Relaxed structures from a DFT study of the coincidence interface of Al-terminated θ-CuAl2(001) with Ta-terminated WC-type TaN(0001)

They can include metastable forms and reference structures, such as a clean host or a free molecule. Learned potentials proposed many of the starting structures, and made any amorphous part.

A periodic cell (Al62Cu31N45Ta60), relaxed in r2SCAN with the first 48 atoms held:
198
Lattice="6.0007 6.0007 0 -12.0015 6.0007 0 -0.9272 -0.064 23.9931" pbc="T T T"
Cu -5.914 4.812 0.956
Cu -2.132 8.594 0.954
Cu -1.676 2.666 1.134
Cu 0.016 4.354 1.138
Cu -10.878 5.705 1.057
Cu -9.018 7.558 1.052
Al -3.812 3.678 1.347
Al -8.408 5.082 1.316
Al -3.831 6.52 1.304
Al -1 6.489 1.328
Al 1.745 6.916 1.313
Al -7.107 9.763 1.276
Al -6.543 7.135 1.413
Al -4.467 9.224 1.415
Al 0.644 2.031 1.519
Al 2.367 4.183 1.515
Al 4.484 6.301 1.51
Al -0.233 8.9 2.435
N -9.531 5.256 21.409
N -4.745 6.469 21.445
N -7.523 7.259 21.436
N -5.535 9.249 21.437
N -1.137 2.862 21.508
N -3.934 3.651 21.458
N -6.737 4.447 21.478
N 0.883 4.844 21.499
N -1.928 5.659 21.457
N -12.331 6.046 21.455
N 2.879 6.842 21.5
N 0.071 7.654 21.484
N -10.321 8.055 21.454
N -2.721 8.462 21.479
N -8.333 10.058 21.465
Ta -4.314 2.047 22.932
Ta -2.366 4.076 22.941
Ta -5.137 4.861 22.895
Ta -7.973 5.676 22.88
Ta -0.339 6.023 22.928
Ta -10.721 6.429 22.863
Ta -3.154 6.846 22.895
Ta -8.712 8.436 22.9
Ta -3.969 9.682 22.883
Ta -6.727 10.421 22.904
Ta -1.525 1.22 22.979
Ta 0.488 3.234 22.977
Ta 2.478 5.23 23.028
Ta -5.948 7.657 22.959
Ta -1.124 8.832 23.019
Cu -8.224 8.464 3.029
Cu -5.777 10.899 3.016
Cu -2.861 2.032 3.051
Cu -5.306 5.354 3.149
Cu 0.613 5.533 3.102
Cu -2.594 8.044 3.184
Al -1.335 3.996 3.525
Al -9.682 6.374 3.609
Al -0.577 1.224 4.073
Al 1.465 3.254 4.139
Al -6.437 7.294 4.348
Al -7.698 10.399 4.349
Al -4.56 3.255 4.446
Al -7.698 4.419 4.355
Al -4.482 9.251 4.35
Al -3.226 5.997 4.467
Al 2.487 6.221 4.488
Al -0.493 7.311 4.527
Cu -8.566 8.15 5.348
Cu -5.482 11.333 5.333
Cu -2.477 2.334 5.413
Cu 0.426 5.243 5.508
Cu -5.537 5.295 5.523
Cu -2.526 8.258 5.577
Al -10.575 7.303 6.546
Al -6.551 9.278 6.463
Al -0.419 3.218 6.617
Al 2.507 4.275 6.641
Al 4.441 6.289 6.621
Al -4.6 7.384 6.634
Al -6.492 3.24 6.691
Al -3.464 4.324 6.677
Al -7.625 6.121 6.706
Al 1.434 7.326 6.741
Al -3.544 10.253 6.792
Al -1.583 6.223 6.85
Cu -8.522 8.208 7.746
Cu -5.573 11.33 7.741
Cu -2.458 2.372 7.813
Cu -5.422 5.316 7.898
Cu 0.517 5.258 7.983
Cu -2.507 8.309 8.043
Cu -5.272 8.965 8.504
Al 1.466 3.076 8.922
Al -7.641 10.252 8.937
Al -4.932 2.847 9.041
Al -9.531 6.199 9.04
Al -7.408 4.314 9.077
Al 2.511 6.234 9.09
Al -0.576 1.148 9.189
Cu -3.194 4.699 9.18
Al -6.733 7.078 9.255
Al -0.996 6.815 9.446
Al -0.907 3.988 9.515
Al -3.96 7.068 9.531
Cu -3.527 9.661 10.028
Cu -2.682 2.334 10.11
Cu -5.554 11.008 10.084
Cu -8.646 8.294 10.19
Cu -5.364 5.052 10.264
Al -3.934 3.631 11.865
Al -6.925 4.406 11.931
Al 0.781 4.817 11.889
Al -9.611 5.298 11.924
Al -1.938 5.639 11.855
Al 2.783 6.85 11.917
Al 0.001 7.646 11.896
Al -10.356 8.058 11.911
Al -5.492 9.26 11.886
Al -8.329 10.064 11.87
Al -0.368 0.133 11.999
Al -1.172 2.844 11.963
Al -4.761 6.528 12.023
Al -7.491 7.182 11.955
Al -2.727 8.37 11.955
Ta -1.544 1.242 14.225
Ta -4.352 2.043 14.192
Ta 0.47 3.235 14.2
Ta -2.336 4.053 14.189
Ta -5.137 4.839 14.214
Ta 2.466 5.238 14.187
Ta -7.934 5.645 14.195
Ta -0.335 6.036 14.212
Ta -10.723 6.441 14.214
Ta -3.126 6.833 14.223
Ta -5.939 7.661 14.203
Ta -8.73 8.45 14.228
Ta -1.134 8.836 14.21
Ta -3.926 9.643 14.234
Ta -6.73 10.445 14.206
N -1.144 2.855 15.676
N -3.944 3.651 15.669
N -6.743 4.451 15.674
N 0.864 4.848 15.669
N -9.539 5.256 15.677
N -1.935 5.653 15.682
N -12.342 6.056 15.676
N -4.743 6.454 15.676
N 2.851 6.851 15.675
N -7.538 7.255 15.675
N 0.057 7.648 15.679
N -10.341 8.061 15.679
N -2.735 8.449 15.682
N -5.541 9.261 15.679
N -8.346 10.06 15.674
Ta -1.537 1.251 17.122
Ta -4.336 2.047 17.118
Ta 0.464 3.251 17.12
Ta -2.334 4.047 17.117
Ta -5.133 4.847 17.113
Ta 2.464 5.251 17.12
Ta -7.933 5.65 17.11
Ta -0.332 6.047 17.122
Ta -10.737 6.453 17.113
Ta -3.132 6.847 17.119
Ta -5.933 7.65 17.112
Ta -8.735 8.453 17.114
Ta -1.132 8.846 17.121
Ta -3.933 9.65 17.113
Ta -6.737 10.454 17.113
N -1.136 2.853 18.581
N -3.934 3.648 18.573
N -6.734 4.448 18.568
N 0.867 4.852 18.583
N -9.535 5.253 18.556
N -1.932 5.65 18.575
N -12.342 6.057 18.567
N -4.735 6.452 18.566
N 2.865 6.852 18.583
N -7.534 7.254 18.56
N 0.067 7.651 18.579
N -10.339 8.059 18.567
N -2.729 8.451 18.571
N -5.536 9.254 18.561
N -8.34 10.059 18.57
Ta -1.532 1.252 20.044
Ta -4.331 2.047 20.035
Ta 0.468 3.252 20.043
Ta -2.33 4.049 20.031
Ta -5.131 4.848 20.019
Ta 2.47 5.251 20.046
Ta -7.928 5.648 20.004
Ta -0.326 6.05 20.036
Ta -10.733 6.454 20.003
Ta -3.128 6.851 20.02
Ta -5.93 7.651 20.013
Ta -8.731 8.454 20.014
Ta -1.128 8.849 20.041
Ta -3.927 9.649 20.006
Ta -6.732 10.452 20.014

A periodic cell (Al62Cu31N45Ta60), relaxed in r2SCAN with the first 48 atoms held:
198
Lattice="6.0007 6.0007 0 -12.0015 6.0007 0 -0.9272 -0.064 23.9931" pbc="T T T"
Cu -5.914 4.812 0.956
Cu -2.132 8.594 0.954
Cu -1.676 2.666 1.134
Cu 0.016 4.354 1.138
Cu -10.878 5.705 1.057
Cu -9.018 7.558 1.052
Al -3.812 3.678 1.347
Al -8.408 5.082 1.316
Al -3.831 6.52 1.304
Al -1 6.489 1.328
Al 1.745 6.916 1.313
Al -7.107 9.763 1.276
Al -6.543 7.135 1.413
Al -4.467 9.224 1.415
Al 0.644 2.031 1.519
Al 2.367 4.183 1.515
Al 4.484 6.301 1.51
Al -0.233 8.9 2.435
N -9.531 5.256 21.409
N -4.745 6.469 21.445
N -7.523 7.259 21.436
N -5.535 9.249 21.437
N -1.137 2.862 21.508
N -3.934 3.651 21.458
N -6.737 4.447 21.478
N 0.883 4.844 21.499
N -1.928 5.659 21.457
N -12.331 6.046 21.455
N 2.879 6.842 21.5
N 0.071 7.654 21.484
N -10.321 8.055 21.454
N -2.721 8.462 21.479
N -8.333 10.058 21.465
Ta -4.314 2.047 22.932
Ta -2.366 4.076 22.941
Ta -5.137 4.861 22.895
Ta -7.973 5.676 22.88
Ta -0.339 6.023 22.928
Ta -10.721 6.429 22.863
Ta -3.154 6.846 22.895
Ta -8.712 8.436 22.9
Ta -3.969 9.682 22.883
Ta -6.727 10.421 22.904
Ta -1.525 1.22 22.979
Ta 0.488 3.234 22.977
Ta 2.478 5.23 23.028
Ta -5.948 7.657 22.959
Ta -1.124 8.832 23.019
Cu -2.842 2 3.042
Cu -8.244 8.446 3.026
Cu -5.766 10.892 3.037
Cu -5.343 5.343 3.133
Cu 0.57 5.536 3.09
Cu -2.618 8.067 3.189
Al -1.39 4.011 3.566
Al -9.686 6.331 3.638
Al -0.566 1.184 4.072
Al 1.421 3.228 4.072
Al -6.506 7.245 4.347
Al -7.715 10.369 4.337
Al -4.565 3.211 4.394
Al -7.748 4.352 4.362
Al -3.304 6.001 4.424
Al -4.568 9.167 4.381
Al 2.454 6.181 4.457
Al -0.53 7.299 4.54
Cu -8.656 8.105 5.338
Cu -2.493 2.264 5.398
Cu -5.525 11.273 5.402
Cu -5.575 5.243 5.491
Cu 0.372 5.189 5.474
Cu -2.595 8.177 5.601
Al 2.412 4.173 6.518
Al -6.634 9.242 6.463
Al -3.537 4.222 6.585
Al -7.669 6.094 6.616
Al 4.433 6.212 6.592
Al -10.635 7.228 6.638
Al -6.549 3.186 6.682
Al -0.483 3.179 6.66
Al -4.705 7.334 6.658
Al 1.381 7.266 6.708
Al -3.536 10.234 6.715
Al -1.659 6.117 6.808
Cu -2.497 2.24 7.793
Cu -8.569 8.138 7.769
Cu -5.576 5.223 7.875
Cu 0.452 5.204 7.921
Cu -5.581 11.163 7.885
Cu -2.598 8.174 8.072
Cu -4.776 2.935 8.611
Al 3.866 4.537 8.751
Cu -6.215 8.789 8.82
Al 1.386 3.142 9.004
Al -2.991 4.794 9.084
Al -0.696 1.193 9.23
Al -7.115 6.517 9.323
Al -7.113 3.571 9.42
Al -9.984 6.504 9.353
Al 2 6.522 9.351
Al -0.894 6.74 9.432
Al -4.413 7.122 9.409
Al -3.943 9.796 9.504
Cu -0.726 4.096 9.806
Cu -2.705 2.507 10.098
Cu -5.205 4.907 10.23
Cu -8.515 8.421 10.163
Cu -6.221 10.806 10.213
Al 0.845 4.871 11.846
Al -1.149 2.902 11.949
Al 3.735 4.173 11.859
Al -9.608 5.246 11.921
Al -1.859 5.635 11.881
Al 2.811 6.93 11.933
Al 0.035 7.641 11.906
Al -10.285 8.114 11.896
Al -2.716 8.439 11.9
Al -5.474 9.17 11.904
Al -0.315 0.262 12.018
Al -3.914 3.638 11.956
Al -6.821 4.464 11.974
Al -4.691 6.491 11.986
Al -7.495 7.204 11.983
Ta -1.528 1.262 14.23
Ta -4.34 2.053 14.212
Ta 0.496 3.251 14.197
Ta -2.315 4.059 14.214
Ta -5.121 4.851 14.235
Ta 2.49 5.257 14.175
Ta -7.923 5.648 14.199
Ta -0.309 6.044 14.212
Ta -10.693 6.459 14.209
Ta -3.103 6.844 14.21
Ta -5.914 7.655 14.199
Ta -8.703 8.463 14.219
Ta -1.121 8.845 14.217
Ta -3.912 9.646 14.221
Ta -6.7 10.458 14.212
N -1.125 2.866 15.682
N -3.931 3.66 15.683
N -6.731 4.458 15.683
N 0.883 4.855 15.669
N -9.528 5.261 15.677
N -1.921 5.664 15.684
N -12.323 6.068 15.673
N -4.723 6.461 15.681
N 2.867 6.861 15.679
N -7.523 7.261 15.672
N 0.067 7.658 15.687
N -10.32 8.07 15.676
N -2.724 8.454 15.68
N -5.525 9.263 15.674
N -8.322 10.071 15.67
Ta -1.524 1.258 17.125
Ta -4.324 2.053 17.125
Ta 0.479 3.258 17.12
Ta -2.322 4.054 17.123
Ta -5.123 4.852 17.12
Ta 2.478 5.258 17.118
Ta -7.923 5.655 17.111
Ta -0.32 6.053 17.124
Ta -10.724 6.46 17.112
Ta -3.121 6.853 17.119
Ta -5.922 7.655 17.112
Ta -8.721 8.459 17.111
Ta -1.122 8.852 17.124
Ta -3.922 9.654 17.112
Ta -6.724 10.46 17.111
N -1.126 2.857 18.583
N -3.926 3.653 18.578
N -6.728 4.452 18.571
N 0.876 4.856 18.583
N -9.527 5.257 18.556
N -1.924 5.655 18.577
N -12.332 6.061 18.566
N -4.727 6.457 18.568
N 2.874 6.855 18.584
N -7.526 7.258 18.56
N 0.074 7.654 18.583
N -10.329 8.064 18.565
N -2.723 8.455 18.572
N -5.528 9.257 18.56
N -8.331 10.063 18.568
Ta -1.527 1.254 20.045
Ta -4.326 2.048 20.038
Ta 0.473 3.254 20.043
Ta -2.325 4.051 20.033
Ta -5.127 4.85 20.021
Ta 2.475 5.253 20.046
Ta -7.924 5.65 20.005
Ta -0.322 6.052 20.037
Ta -10.729 6.456 20.002
Ta -3.124 6.853 20.02
Ta -5.926 7.653 20.013
Ta -8.726 8.456 20.013
Ta -1.124 8.851 20.043
Ta -3.923 9.652 20.006
Ta -6.728 10.455 20.014

A periodic cell (Al62Cu31N45Ta60), relaxed in r2SCAN with the first 48 atoms held:
198
Lattice="6.0007 6.0007 0 -12.0015 6.0007 0 -0.9272 -0.064 23.9931" pbc="T T T"
Cu -5.914 4.812 0.956
Cu -2.132 8.594 0.954
Cu -1.676 2.666 1.134
Cu 0.016 4.354 1.138
Cu -10.878 5.705 1.057
Cu -9.018 7.558 1.052
Al -3.812 3.678 1.347
Al -8.408 5.082 1.316
Al -3.831 6.52 1.304
Al -1 6.489 1.328
Al 1.745 6.916 1.313
Al -7.107 9.763 1.276
Al -6.543 7.135 1.413
Al -4.467 9.224 1.415
Al 0.644 2.031 1.519
Al 2.367 4.183 1.515
Al 4.484 6.301 1.51
Al -0.233 8.9 2.435
N -9.531 5.256 21.409
N -4.745 6.469 21.445
N -7.523 7.259 21.436
N -5.535 9.249 21.437
N -1.137 2.862 21.508
N -3.934 3.651 21.458
N -6.737 4.447 21.478
N 0.883 4.844 21.499
N -1.928 5.659 21.457
N -12.331 6.046 21.455
N 2.879 6.842 21.5
N 0.071 7.654 21.484
N -10.321 8.055 21.454
N -2.721 8.462 21.479
N -8.333 10.058 21.465
Ta -4.314 2.047 22.932
Ta -2.366 4.076 22.941
Ta -5.137 4.861 22.895
Ta -7.973 5.676 22.88
Ta -0.339 6.023 22.928
Ta -10.721 6.429 22.863
Ta -3.154 6.846 22.895
Ta -8.712 8.436 22.9
Ta -3.969 9.682 22.883
Ta -6.727 10.421 22.904
Ta -1.525 1.22 22.979
Ta 0.488 3.234 22.977
Ta 2.478 5.23 23.028
Ta -5.948 7.657 22.959
Ta -1.124 8.832 23.019
Cu -2.841 2.033 3.047
Cu -8.206 8.46 3.033
Cu -5.747 10.889 3.016
Cu -5.308 5.347 3.142
Cu 0.64 5.506 3.102
Cu -2.566 8.096 3.185
Al -1.314 3.998 3.545
Al -9.648 6.378 3.613
Al -0.539 1.216 4.056
Al 1.495 3.247 4.155
Al -6.38 7.31 4.341
Al -7.67 10.415 4.332
Al -4.54 3.236 4.422
Al -7.668 4.45 4.366
Al -3.24 6.07 4.406
Al -4.44 9.26 4.368
Al 2.518 6.219 4.475
Al -0.473 7.277 4.492
Cu -5.417 11.362 5.328
Cu -2.412 2.333 5.397
Cu -8.501 8.178 5.364
Cu 0.471 5.236 5.518
Cu -5.47 5.311 5.521
Cu -2.476 8.267 5.58
Al -6.476 9.324 6.419
Al -3.359 4.346 6.533
Al -10.511 7.354 6.545
Al -6.405 3.23 6.642
Al 4.512 6.317 6.626
Al -0.38 3.254 6.721
Al 2.568 4.309 6.655
Al -7.53 6.163 6.717
Al 1.481 7.302 6.719
Al -4.522 7.398 6.711
Al -1.504 6.236 6.824
Al -3.469 10.269 6.796
Cu -5.482 11.388 7.74
Cu -2.457 2.397 7.797
Cu -8.402 8.273 7.765
Cu -5.265 5.305 7.895
Cu 0.567 5.277 8.006
Cu -2.399 8.284 8.043
Cu -5.368 8.977 8.51
Al 1.546 3.186 8.994
Al -7.285 4.384 8.96
Al -9.423 6.306 9.007
Al -7.545 10.331 8.987
Al -4.981 2.705 9.054
Al -2.993 4.755 9.143
Al 2.593 6.255 9.069
Al -0.524 1.24 9.186
Al -6.578 7.02 9.37
Al -0.976 6.689 9.497
Cu -3.973 7.077 9.602
Cu -0.696 3.927 9.698
Al -3.509 9.553 9.874
Cu -2.672 2.383 10.094
Cu -5.384 11.081 10.073
Cu -8.546 8.332 10.193
Cu -5.25 4.931 10.258
Al -1.163 2.85 11.94
Al -3.931 3.592 11.908
Al -6.935 4.392 11.896
Al 0.776 4.818 11.86
Al -1.934 5.611 11.904
Al 2.788 6.862 11.906
Al 0.002 7.63 11.914
Al -10.337 8.051 11.897
Al -5.576 9.317 11.913
Al -8.354 10.068 11.906
Al -0.373 0.1 11.988
Al -9.633 5.293 11.956
Al -4.755 6.547 11.96
Al -7.503 7.184 11.981
Al -2.722 8.319 11.991
Ta -1.552 1.242 14.215
Ta -4.362 2.037 14.199
Ta 0.464 3.236 14.195
Ta -2.344 4.045 14.2
Ta -5.148 4.838 14.209
Ta 2.453 5.238 14.188
Ta -7.944 5.635 14.196
Ta -0.341 6.028 14.221
Ta -10.737 6.444 14.217
Ta -3.136 6.827 14.225
Ta -5.942 7.652 14.199
Ta -8.742 8.443 14.237
Ta -1.141 8.831 14.217
Ta -3.938 9.635 14.232
Ta -6.745 10.445 14.215
N -1.149 2.851 15.676
N -3.955 3.649 15.67
N -6.749 4.448 15.674
N 0.857 4.845 15.672
N -9.549 5.251 15.677
N -1.942 5.647 15.686
N -12.352 6.056 15.68
N -4.752 6.447 15.676
N 2.846 6.848 15.675
N -7.544 7.249 15.675
N 0.049 7.646 15.684
N -10.349 8.059 15.682
N -2.743 8.446 15.685
N -5.551 9.257 15.679
N -8.357 10.058 15.678
Ta -1.543 1.249 17.123
Ta -4.341 2.045 17.12
Ta 0.459 3.248 17.121
Ta -2.34 4.045 17.119
Ta -5.139 4.844 17.113
Ta 2.459 5.249 17.122
Ta -7.939 5.647 17.11
Ta -0.338 6.044 17.125
Ta -10.743 6.451 17.114
Ta -3.138 6.844 17.121
Ta -5.939 7.647 17.112
Ta -8.741 8.45 17.116
Ta -1.138 8.844 17.124
Ta -3.939 9.647 17.113
Ta -6.743 10.452 17.115
N -1.14 2.851 18.582
N -3.939 3.647 18.574
N -6.738 4.446 18.569
N 0.863 4.85 18.585
N -9.539 5.251 18.556
N -1.936 5.648 18.577
N -12.346 6.055 18.568
N -4.74 6.45 18.567
N 2.861 6.85 18.584
N -7.538 7.252 18.56
N 0.063 7.649 18.581
N -10.343 8.058 18.568
N -2.734 8.45 18.572
N -5.54 9.251 18.562
N -8.344 10.057 18.571
Ta -1.534 1.251 20.045
Ta -4.333 2.046 20.036
Ta 0.466 3.251 20.044
Ta -2.332 4.048 20.032
Ta -5.133 4.847 20.019
Ta 2.468 5.25 20.047
Ta -7.93 5.647 20.005
Ta -0.328 6.049 20.037
Ta -10.735 6.453 20.003
Ta -3.13 6.85 20.02
Ta -5.932 7.65 20.013
Ta -8.733 8.453 20.014
Ta -1.13 8.849 20.042
Ta -3.929 9.649 20.006
Ta -6.735 10.451 20.015

A periodic cell (Al62Cu31N45Ta60), relaxed in r2SCAN with the first 48 atoms held:
198
Lattice="6.0007 6.0007 0 -12.0015 6.0007 0 -0.9272 -0.064 23.9931" pbc="T T T"
Cu -5.914 4.812 0.956
Cu -2.132 8.594 0.954
Cu -1.676 2.666 1.134
Cu 0.016 4.354 1.138
Cu -10.878 5.705 1.057
Cu -9.018 7.558 1.052
Al -3.812 3.678 1.347
Al -8.408 5.082 1.316
Al -3.831 6.52 1.304
Al -1 6.489 1.328
Al 1.745 6.916 1.313
Al -7.107 9.763 1.276
Al -6.543 7.135 1.413
Al -4.467 9.224 1.415
Al 0.644 2.031 1.519
Al 2.367 4.183 1.515
Al 4.484 6.301 1.51
Al -0.233 8.9 2.435
N -9.531 5.256 21.409
N -4.745 6.469 21.445
N -7.523 7.259 21.436
N -5.535 9.249 21.437
N -1.137 2.862 21.508
N -3.934 3.651 21.458
N -6.737 4.447 21.478
N 0.883 4.844 21.499
N -1.928 5.659 21.457
N -12.331 6.046 21.455
N 2.879 6.842 21.5
N 0.071 7.654 21.484
N -10.321 8.055 21.454
N -2.721 8.462 21.479
N -8.333 10.058 21.465
Ta -4.314 2.047 22.932
Ta -2.366 4.076 22.941
Ta -5.137 4.861 22.895
Ta -7.973 5.676 22.88
Ta -0.339 6.023 22.928
Ta -10.721 6.429 22.863
Ta -3.154 6.846 22.895
Ta -8.712 8.436 22.9
Ta -3.969 9.682 22.883
Ta -6.727 10.421 22.904
Ta -1.525 1.22 22.979
Ta 0.488 3.234 22.977
Ta 2.478 5.23 23.028
Ta -5.948 7.657 22.959
Ta -1.124 8.832 23.019
Cu -8.256 8.457 3.018
Cu -5.788 10.922 3.02
Cu -2.866 2.029 3.058
Cu -5.368 5.334 3.148
Cu 0.542 5.548 3.095
Cu -2.661 8.098 3.185
Al -1.407 4.025 3.594
Al -9.708 6.349 3.651
Al -0.596 1.22 4.09
Al 1.396 3.263 4.08
Al -7.758 4.373 4.346
Al 4.237 4.423 4.28
Al -6.534 7.252 4.347
Al -4.614 3.214 4.443
Al -3.353 6.044 4.443
Al -4.617 9.192 4.367
Al 2.396 6.22 4.478
Al -0.599 7.297 4.522
Cu -8.678 8.145 5.32
Cu -2.532 2.302 5.426
Cu -5.557 11.297 5.372
Cu 0.305 5.197 5.49
Cu -5.603 5.271 5.518
Cu -2.658 8.235 5.596
Al -6.72 9.336 6.43
Al 2.361 4.204 6.517
Al -3.54 4.291 6.626
Al -7.703 6.137 6.622
Al 4.396 6.226 6.566
Al -10.633 7.223 6.583
Al -6.599 3.201 6.675
Al -0.487 3.163 6.716
Al 1.301 7.245 6.715
Al -4.797 7.414 6.687
Al -3.603 10.304 6.695
Al -1.72 6.23 6.842
Cu -2.568 2.278 7.807
Cu -8.619 8.163 7.767
Cu -5.579 5.207 7.888
Cu -5.608 11.241 7.918
Cu 0.277 5.236 7.986
Cu -2.669 8.318 8.058
Cu 3.884 4.58 8.436
Cu -6.122 8.767 8.659
Al -4.884 2.866 8.878
Al 1.659 3.541 9.212
Al -2.811 4.781 9.182
Al -0.949 0.87 9.309
Al 2.115 6.295 9.326
Al -7.066 6.61 9.313
Al -10.018 6.669 9.347
Cu -0.732 3.411 9.388
Al -7.347 3.894 9.356
Al -4.309 7.141 9.44
Al -0.999 6.927 9.454
Al -4.083 9.926 9.525
Cu -2.801 2.388 10.123
Cu -8.359 8.508 10.15
Cu -5.19 4.951 10.231
Cu -6.531 10.561 10.23
Al 0.89 4.864 11.848
Al -1.143 2.889 11.894
Al -3.897 3.638 11.945
Al 3.689 4.14 11.942
Al -9.544 5.259 11.908
Al -1.9 5.692 11.89
Al 0.051 7.628 11.912
Al -10.267 8.097 11.868
Al -2.712 8.44 11.891
Al -5.471 9.202 11.937
Al -0.297 0.168 11.983
Al -6.808 4.453 11.973
Al -4.7 6.525 11.999
Al 2.844 6.891 11.968
Al -7.482 7.218 11.991
Ta -1.512 1.257 14.22
Ta -4.331 2.048 14.212
Ta 0.499 3.247 14.181
Ta -2.308 4.054 14.201
Ta -5.115 4.847 14.231
Ta 2.494 5.254 14.196
Ta -7.915 5.646 14.203
Ta -0.305 6.036 14.21
Ta -10.693 6.453 14.199
Ta -3.1 6.844 14.216
Ta -5.909 7.653 14.211
Ta -8.705 8.454 14.224
Ta -1.116 8.839 14.215
Ta -3.903 9.647 14.221
Ta -6.696 10.453 14.233
N -1.12 2.864 15.674
N -3.924 3.657 15.678
N -6.725 4.454 15.681
N 0.885 4.851 15.671
N -9.525 5.26 15.676
N -1.917 5.66 15.681
N -12.319 6.064 15.676
N -4.721 6.457 15.683
N 2.875 6.86 15.679
N -7.52 7.257 15.677
N 0.071 7.651 15.684
N -10.322 8.066 15.675
N -2.72 8.454 15.681
N -5.519 9.26 15.682
N -8.32 10.065 15.678
Ta -1.521 1.256 17.122
Ta -4.32 2.05 17.123
Ta 0.481 3.255 17.118
Ta -2.319 4.052 17.12
Ta -5.119 4.849 17.119
Ta 2.481 5.255 17.123
Ta -7.919 5.652 17.113
Ta -0.318 6.05 17.123
Ta -10.722 6.457 17.111
Ta -3.117 6.85 17.12
Ta -5.918 7.652 17.116
Ta -8.72 8.456 17.114
Ta -1.118 8.849 17.123
Ta -3.919 9.652 17.114
Ta -6.721 10.458 17.116
N -1.124 2.855 18.581
N -3.924 3.651 18.576
N -6.725 4.45 18.571
N 0.878 4.854 18.583
N -9.526 5.255 18.556
N -1.922 5.653 18.576
N -12.331 6.06 18.567
N -4.725 6.454 18.568
N 2.876 6.855 18.584
N -7.525 7.256 18.561
N 0.076 7.653 18.582
N -10.329 8.062 18.566
N -2.72 8.453 18.572
N -5.525 9.256 18.563
N -8.329 10.061 18.571
Ta -1.526 1.254 20.044
Ta -4.325 2.047 20.037
Ta 0.474 3.253 20.043
Ta -2.324 4.05 20.032
Ta -5.126 4.849 20.021
Ta 2.476 5.252 20.047
Ta -7.923 5.649 20.006
Ta -0.321 6.051 20.037
Ta -10.728 6.455 20.003
Ta -3.122 6.852 20.021
Ta -5.925 7.652 20.014
Ta -8.726 8.455 20.014
Ta -1.123 8.85 20.043
Ta -3.922 9.651 20.007
Ta -6.727 10.454 20.015
